Relaxed structures from a DFT study of Si on C's site next to interstitial C in C (Fd-3m)

They can include metastable forms, forms that only their symmetry keeps from distorting, and reference structures, such as a clean host or a free molecule. Many lattices were held, and may come from another functional. Learned potentials proposed many of the starting structures, and made any amorphous part.

A supercell with the defect (216 C and 1 Si atoms, charge -2), relaxed in r2SCAN:
217
Lattice="0 0 10.6793 0 -10.6793 0 10.6793 0 0" pbc="T T T"
C 0.419 -10.258 0.442
C 4.007 -10.256 0.443
C 7.586 -10.247 0.447
C 2.172 -8.556 0.434
C 5.828 -8.531 0.45
C 9.345 -8.456 0.449
C 7.565 -6.671 0.449
C 9.354 -4.894 0.447
C 2.212 -4.661 0.379
C 0.421 -3.075 0.443
C 7.594 -3.088 0.444
C 4.026 -3.031 0.424
C 2.216 -1.319 0.437
C 5.806 -1.316 0.442
C 9.342 -1.329 0.444
C 3.935 -7.147 0.515
C 0.47 -6.679 0.47
C 5.891 -4.762 0.565
C 3.344 -5.185 1.105
C 3.103 -9.401 1.346
C 6.705 -9.38 1.334
C 10.207 -9.373 1.342
C 8.455 -7.563 1.337
C 10.249 -5.787 1.337
C 8.468 -4.001 1.339
C 1.314 -3.929 1.319
C 3.118 -2.191 1.331
C 6.714 -2.183 1.343
C 10.222 -2.209 1.333
C 1.321 -0.451 1.336
C 4.906 -0.446 1.338
C 8.463 -0.447 1.338
C 1.274 -7.661 1.362
C 4.932 -7.748 1.362
C 3.078 -6.459 1.367
C 6.701 -5.764 1.364
C 4.993 -3.84 1.393
C 2.215 -10.261 2.235
C 5.8 -10.253 2.236
C 9.333 -10.245 2.226
C 0.399 -8.517 2.231
C 7.566 -8.458 2.224
C 5.764 -6.685 2.206
C 9.352 -6.677 2.228
C 0.471 -4.899 2.206
C 7.589 -4.894 2.249
C 4.07 -4.662 2.237
C 2.22 -3.069 2.229
C 9.354 -3.115 2.225
C 0.435 -1.332 2.227
C 4.012 -1.319 2.234
C 7.589 -1.321 2.228
C 4.016 -8.556 2.278
C 2.154 -6.881 2.295
C 5.842 -3.018 2.256
C 1.32 -9.377 3.13
C 4.898 -9.393 3.148
C 8.451 -9.345 3.119
C 6.664 -7.563 3.112
C 10.227 -7.581 3.117
C 1.357 -5.821 3.093
C 4.857 -5.761 3.065
C 8.468 -5.783 3.126
C 6.691 -3.985 3.124
C 10.251 -4.011 3.11
C 3.13 -3.929 3.136
C 1.331 -2.209 3.118
C 4.914 -2.184 3.14
C 8.465 -2.225 3.119
C 3.113 -0.452 3.129
C 6.688 -0.445 3.125
C 10.226 -0.449 3.12
C 3.088 -7.66 3.176
C 4.007 -10.259 4.03
C 0.437 -10.248 4.013
C 7.567 -10.231 4.009
C 5.781 -8.46 4.008
C 9.339 -8.457 4.009
C 0.45 -6.684 4
C 3.98 -6.678 3.98
C 7.562 -6.675 4.004
C 2.244 -4.899 3.979
C 5.78 -4.887 3.992
C 9.357 -4.899 4.006
C 0.45 -3.117 3.999
C 4.007 -3.075 4.028
C 7.576 -3.112 4.013
C 2.222 -1.332 4.014
C 5.794 -1.319 4.023
C 9.346 -1.339 4.007
C 2.219 -8.517 4.051
C 3.108 -9.373 4.922
C 6.675 -9.342 4.899
C 10.23 -9.347 4.899
C 1.333 -7.581 4.902
C 4.887 -7.56 4.883
C 8.451 -7.565 4.897
C 3.113 -5.787 4.88
C 6.669 -5.78 4.888
C 10.239 -5.792 4.89
C 1.34 -4.011 4.878
C 4.894 -3.997 4.892
C 8.461 -4.005 4.896
C 3.117 -2.209 4.906
C 6.681 -2.223 4.9
C 10.235 -2.229 4.894
C 1.33 -0.449 4.902
C 4.899 -0.447 4.91
C 8.455 -0.445 4.897
C 2.223 -10.245 5.796
C 5.785 -10.233 5.786
C 9.342 -10.235 5.786
C 0.44 -8.457 5.79
C 4.001 -8.456 5.784
C 7.563 -8.453 5.787
C 2.221 -6.677 5.777
C 5.78 -6.672 5.778
C 9.346 -6.675 5.783
C 0.443 -4.899 5.772
C 4.003 -4.894 5.775
C 7.565 -4.895 5.782
C 2.224 -3.115 5.775
C 5.787 -3.114 5.783
C 9.345 -3.117 5.784
C 0.442 -1.339 5.783
C 4.005 -1.329 5.787
C 7.567 -1.334 5.787
C 1.33 -9.345 6.677
C 4.896 -9.347 6.666
C 8.453 -9.343 6.676
C 3.113 -7.563 6.673
C 6.672 -7.563 6.672
C 10.232 -7.565 6.678
C 1.324 -5.783 6.661
C 4.891 -5.783 6.672
C 8.457 -5.786 6.672
C 3.11 -4.001 6.66
C 6.673 -4.007 6.675
C 10.232 -4.005 6.667
C 1.331 -2.225 6.664
C 4.895 -2.215 6.661
C 8.454 -2.226 6.674
C 3.112 -0.447 6.665
C 6.677 -0.443 6.674
C 10.231 -0.445 6.674
C 4.002 -10.247 7.543
C 2.201 -4.894 7.539
C 4.005 -3.088 7.535
C 2.221 -1.321 7.54
C 0.44 -10.231 7.562
C 7.565 -10.233 7.564
C 2.225 -8.457 7.563
C 5.78 -8.462 7.554
C 9.342 -8.453 7.566
C 0.446 -6.675 7.567
C 4.001 -6.671 7.564
C 7.568 -6.669 7.561
C 5.777 -4.893 7.566
C 9.346 -4.895 7.564
C 0.437 -3.112 7.553
C 7.565 -3.117 7.564
C 5.788 -1.335 7.557
C 9.342 -1.334 7.562
C 3.115 -9.38 8.424
C 4.895 -7.585 8.446
C 3.086 -5.764 8.428
C 1.325 -3.985 8.438
C 4.877 -3.973 8.427
C 3.106 -2.182 8.415
C 10.228 -2.223 8.448
C 1.325 -0.445 8.44
C 4.899 -0.444 8.438
C 6.677 -9.345 8.452
C 10.23 -9.342 8.454
C 1.338 -7.563 8.464
C 8.457 -7.563 8.457
C 6.67 -5.795 8.459
C 10.241 -5.78 8.459
C 8.453 -4.007 8.456
C 6.677 -2.223 8.451
C 8.454 -0.443 8.452
C 3.885 -4.762 9.237
C 2.214 -10.253 9.329
C 5.795 -10.248 9.334
C 9.342 -10.233 9.343
C 0.441 -8.46 9.348
C 4 -8.532 9.301
C 7.575 -8.462 9.349
C 5.807 -6.721 9.322
C 9.351 -6.672 9.349
C 0.458 -4.887 9.349
C 5.786 -3.102 9.343
C 9.346 -3.114 9.341
C 2.193 -3.018 9.287
C 0.426 -1.319 9.334
C 4.008 -1.316 9.323
C 7.572 -1.335 9.341
C 2.243 -6.685 9.365
C 7.563 -4.893 9.352
C 3.057 -3.84 10.136
C 1.302 -9.393 10.231
C 4.908 -9.385 10.221
C 8.463 -9.347 10.233
C 3.087 -7.748 10.197
C 6.683 -7.585 10.234
C 10.246 -7.56 10.241
C 8.457 -5.783 10.238
C 10.237 -3.997 10.235
C 1.31 -2.184 10.215
C 4.908 -2.185 10.221
C 8.467 -2.215 10.234
C 3.112 -0.446 10.223
C 6.69 -0.444 10.229
C 10.219 -0.447 10.23
C 1.385 -5.762 10.272
C 6.702 -3.973 10.252
Si 4.665 -5.743 10.463
